Relaxed structures from a DFT study of these cases:
- MoO2Cl2 adsorbed on a full inhibitor layer of butanoic acid (bound by nPrCOOH + OH* → C4H7O2* + H2O; 3.4 per nm²) on amorphous SiO2 with 4.1 OH per nm²
- the reaction O-H* + MoO2Cl2 → O-MoO2Cl* + HCl at a full inhibitor layer of butanoic acid (bound by nPrCOOH + OH* → C4H7O2* + H2O; 3.4 per nm²) on amorphous SiO2 with 4.1 OH per nm²
- the reaction [C4H7O2]* + MoO2Cl2 → Cl* + [C4H7O2]MoO2Cl at a full inhibitor layer of butanoic acid (bound by nPrCOOH + OH* → C4H7O2* + H2O; 3.4 per nm²) on amorphous SiO2 with 4.1 OH per nm²
- MoO2Cl2 adsorbed on a full inhibitor layer of butanoic acid (bound by nPrCOOH + OH* → C4H7O2* + H2O; 3.4 per nm²), less one molecule per cell, on amorphous SiO2 with 4.1 OH per nm²
- the reaction O-H* + MoO2Cl2 → O-MoO2Cl* + HCl at a full inhibitor layer of butanoic acid (bound by nPrCOOH + OH* → C4H7O2* + H2O; 3.4 per nm²), less one molecule per cell, on amorphous SiO2 with 4.1 OH per nm²
- the reaction [C4H7O2]* + MoO2Cl2 → Cl* + [C4H7O2]MoO2Cl at a full inhibitor layer of butanoic acid (bound by nPrCOOH + OH* → C4H7O2* + H2O; 3.4 per nm²), less one molecule per cell, on amorphous SiO2 with 4.1 OH per nm²

They can include metastable forms and reference structures, such as a clean host or a free molecule. Learned potentials proposed many of the starting structures, and made any amorphous part.

A slab (C16H36O64Si29), relaxed in r2SCAN+rVV10 with the first 34 atoms held:
145
Lattice="12.0481 0 0 -0.1842 12.0409 0 0 0 30" pbc="T T F"
H 6.495 8.504 6
H 1.397 2.37 6.221
H 5.891 4.253 6.189
H 11.44 11.547 6.235
O 0.269 11.591 6.618
O 0.771 2.226 6.933
O 8.161 3.645 7.092
H 10.633 4.226 7.212
Si 6.606 3.958 7.436
Si 6.571 8.685 7.449
Si 0.771 0.764 7.654
O 7.192 10.182 7.744
H 2.94 4.14 7.884
Si 9.444 3.98 8.027
O 5.941 2.668 8.148
O 7.549 7.546 8.092
O 5.076 8.57 8.086
O 2.237 0.405 8.21
O 6.488 5.182 8.481
O 9.145 0.083 8.704
O 11.695 0.874 8.784
O 9.067 5.368 8.81
O 3.884 10.753 8.875
O 9.703 2.679 8.951
Si 7.654 6.183 8.968
Si 7.948 10.878 9.001
Si 3.326 0.06 9.346
Si 10.2 1.178 9.301
Si 4.285 9.267 9.312
O 8.806 9.659 9.647
O 2.968 8.441 9.835
O 6.863 11.426 10.101
O 5.329 9.28 10.562
O 2.308 11.819 10.685
Si 3.009 4.303 9.332
O 3.011 5.897 9.477
O 4.468 1.164 9.66
Si 5.36 2.515 9.664
O 4.376 3.744 9.987
O 1.794 3.615 10.159
O 7.312 6.465 10.515
Si 2.854 7.029 10.588
O 6.523 2.618 10.798
O 10.35 1.11 10.902
Si 9.193 9.476 11.214
O 1.418 6.801 11.313
O 10.677 10.027 11.454
O 11.73 3.294 11.573
O 4.132 7.044 11.598
Si 1.299 3.332 11.677
O 9.025 7.963 11.733
Si 7.115 11.491 11.709
O 9.028 3.183 11.755
Si 10.443 2.382 11.911
Si 4.992 8.397 11.927
O 7.962 0.868 12.05
Si 7.598 2.441 12
Si 7.69 7.066 11.96
Si 1.999 0.31 12.123
O 8.169 10.353 12.093
O 1.972 1.942 12.212
O 0.304 11.863 12.328
O 6.424 7.935 12.522
O 1.709 4.583 12.661
Si 11.429 10.621 12.747
O 5.874 11.331 12.745
Si 1.185 6.126 12.774
O 4.019 9.267 12.889
O 8.051 5.887 12.988
O 0.313 9.39 13.229
O 2.736 11.63 13.248
O 10.71 1.823 13.396
O 11.717 6.126 13.373
O 7.078 2.779 13.496
O 1.928 7.195 13.768
O 10.368 11.223 13.837
Si 3.36 10.301 13.948
Si 1.139 8.527 14.319
Si 10.253 0.674 14.419
Si 5.909 11.363 14.385
Si 8.566 5.651 14.496
O 9.189 4.167 14.618
O 8.735 0.993 14.835
O 6.198 0.815 14.941
Si 7.382 1.922 14.866
Si 11.29 6.577 14.89
O 9.694 6.743 14.916
O 2.268 9.531 14.878
O 7.107 10.36 14.865
O 4.518 10.78 14.951
H 1.821 1.606 15.222
H 9.801 3.904 15.33
O 0.003 7.955 15.33
O 7.186 5.9 15.382
H 4.65 6.368 15.581
O 11.264 0.749 15.726
H 1.505 3.284 15.665
H 3.929 2.767 15.914
O 11.839 5.422 15.915
C 1.817 2.313 16.058
C 7.404 9.85 16.098
O 7.217 2.755 16.225
O 7.918 8.771 16.184
H 5.317 7.828 16.279
C 11.484 1.867 16.455
O 10.688 2.781 16.491
H 7.888 3.375 16.532
C 4.856 6.869 16.531
C 3.209 2.423 16.659
C 7.154 5.714 16.707
H 2.871 7.719 16.738
H 3.561 1.459 17.033
C 0.778 1.855 17.103
H 7.599 11.691 17.116
H 6.003 10.999 17.202
O 8.111 5.262 17.307
C -0.071 5.512 17.282
C 5.838 6.035 17.344
C 3.558 7.085 17.299
C 7.068 10.742 17.261
H 1.016 0.844 17.439
H 10.123 6.578 17.394
H 3.21 3.134 17.489
H 3.054 6.137 17.501
H 5.395 5.059 17.584
O 0.772 4.858 17.827
H 0.778 2.55 17.94
C 11.04 6.46 17.974
H 11.538 7.438 17.974
H 6.059 6.497 18.31
H 3.744 7.574 18.259
H 8.462 9.852 18.62
C 7.404 10.123 18.607
H 6.854 9.183 18.714
H 10.252 5.041 19.366
C 10.702 6.037 19.398
H 8.814 7.086 19.46
H 7.641 11.996 19.675
C 7.079 11.063 19.759
H 6.018 11.32 19.772
H 11.621 5.952 19.981
C 9.737 7.021 20.041
H 10.171 8.023 20.094
H 7.325 10.609 20.719
H 9.477 6.716 21.056

A slab (C12ClH29O62Si29), relaxed in r2SCAN+rVV10 with the first 34 atoms held:
133
Lattice="12.0481 0 0 -0.1842 12.0409 0 0 0 27.5" pbc="T T F"
H 6.495 8.504 6
H 1.397 2.37 6.221
H 5.891 4.253 6.189
H 11.44 11.547 6.235
O 0.269 11.591 6.618
O 0.771 2.226 6.933
O 8.161 3.645 7.092
H 10.633 4.226 7.212
Si 6.606 3.958 7.436
Si 6.571 8.685 7.449
Si 0.771 0.764 7.654
O 7.192 10.182 7.743
H 2.94 4.14 7.884
Si 9.444 3.98 8.027
O 5.941 2.668 8.148
O 7.549 7.546 8.092
O 5.076 8.57 8.086
O 2.237 0.405 8.21
O 6.488 5.182 8.481
O 9.145 0.083 8.704
O 11.695 0.874 8.784
O 9.067 5.368 8.81
O 3.884 10.753 8.875
O 9.703 2.679 8.951
Si 7.654 6.183 8.968
Si 7.948 10.878 9
Si 3.326 0.06 9.347
Si 10.2 1.178 9.301
Si 4.285 9.267 9.312
O 8.806 9.659 9.647
O 2.968 8.441 9.835
O 6.863 11.426 10.101
O 5.329 9.28 10.562
O 2.308 11.819 10.685
Si 3.01 4.297 9.332
O 3.009 5.893 9.474
O 4.469 1.163 9.659
Si 5.361 2.514 9.663
O 4.379 3.744 9.988
O 1.797 3.604 10.157
O 7.3 6.467 10.51
Si 2.855 7.026 10.582
O 6.532 2.615 10.79
O 10.35 1.106 10.904
Si 9.194 9.474 11.214
O 1.416 6.804 11.303
O 10.679 10.016 11.468
O 11.728 3.289 11.566
O 4.135 7.038 11.591
Si 1.297 3.322 11.675
O 9.023 7.957 11.724
Si 7.111 11.486 11.712
O 9.031 3.174 11.773
Si 10.448 2.372 11.921
Si 7.684 7.07 11.95
Si 4.99 8.394 11.923
Si 7.596 2.436 12
Si 2.002 0.297 12.13
O 7.955 0.862 12.06
O 8.165 10.346 12.089
O 1.961 1.93 12.214
O 0.317 11.826 12.348
O 6.422 7.936 12.523
O 1.706 4.582 12.65
O 5.87 11.321 12.749
Si 1.187 6.125 12.761
Si 11.409 10.613 12.775
O 4.016 9.253 12.89
O 8.041 5.886 12.974
O 2.752 11.62 13.248
O 0.246 9.366 13.307
O 10.731 1.829 13.409
O 11.718 6.127 13.363
O 7.053 2.786 13.485
O 1.932 7.19 13.757
O 10.334 11.251 13.825
Si 3.365 10.291 13.951
Si 1.132 8.501 14.347
Si 5.918 11.362 14.39
Si 10.266 0.695 14.452
Si 8.524 5.677 14.492
O 9.096 4.177 14.667
O 6.203 0.817 14.941
O 8.746 1.059 14.85
Si 7.367 1.946 14.862
Si 11.269 6.545 14.879
O 9.677 6.745 14.913
O 2.267 9.519 14.875
O 7.154 10.401 14.852
O 4.536 10.754 14.953
H 9.695 3.978 15.419
O 7.142 6.009 15.353
O 0.045 7.861 15.379
H 4.803 7.107 15.572
O 11.673 5.3 15.869
O 8.682 9.335 16.046
C 7.772 10.114 16.034
Cl 11.419 0.795 16.12
O 7.17 2.786 16.22
H 7.851 3.389 16.533
C 4.979 7.313 16.631
C 7.086 5.858 16.685
H 5.598 8.215 16.672
O 10.454 3.83 16.992
C 11.081 4.861 17.013
H 3.144 8.426 16.952
H 5.161 5.224 17.144
H 7.414 11.911 17.07
H 2.997 6.69 17.247
C 7.24 10.843 17.241
O 8.048 5.475 17.32
C 5.738 6.15 17.264
H 6.15 10.726 17.268
C 3.66 7.554 17.352
H 10.801 6.7 17.941
C 11.276 5.742 18.2
H 7.799 8.25 18.236
H 0.296 5.969 18.289
H 5.874 6.299 18.337
H 3.821 7.719 18.42
H 8.967 10.451 18.438
C 7.882 10.395 18.547
C 7.475 8.989 18.97
H 6.389 8.914 19.079
H 9.639 4.951 19.314
H 7.604 11.11 19.325
C 10.69 5.186 19.487
H 11.186 4.243 19.728
H 7.921 8.723 19.929
H 10.314 7.107 20.414
C 10.832 6.172 20.636
H 11.88 6.412 20.829
H 10.409 5.768 21.555

A molecule (C4ClH7MoO4), relaxed in r2SCAN+rVV10:
17
C4ClH7MoO4
C 2.308 0.33 -1.075
C 0.972 1.047 -1.218
C -0.072 0.546 -0.232
C -0.567 -0.84 -0.538
O -1.405 -1.343 0.444
O -0.333 -1.498 -1.502
H 2.201 -0.739 -1.259
H 3.037 0.719 -1.787
H 2.718 0.465 -0.072
H 0.587 0.923 -2.233
H 1.105 2.119 -1.056
H 0.313 0.548 0.795
H -0.959 1.192 -0.217
Mo -2.217 -0.887 2.069
O -3.109 0.524 1.864
O -1.028 -0.553 3.211
Cl -3.554 -2.55 2.805

A molecule (C4ClH7MoO4), relaxed in r2SCAN+rVV10:
17
C4ClH7MoO4
C 0.967 1.987 -0.639
C 0.036 1.842 0.556
C 0.225 0.514 1.284
C -0.184 -0.669 0.483
O -1.08 -0.602 -0.42
O 0.319 -1.826 0.671
H 0.784 1.206 -1.38
H 0.822 2.948 -1.133
H 2.013 1.925 -0.333
H -1.004 1.928 0.236
H 0.215 2.648 1.271
H 1.258 0.358 1.602
H -0.385 0.477 2.194
Mo -0.922 -2.677 -0.872
O -0.578 -2.451 -2.499
O -2.566 -2.97 -0.706
Cl 0.079 -4.637 -0.315
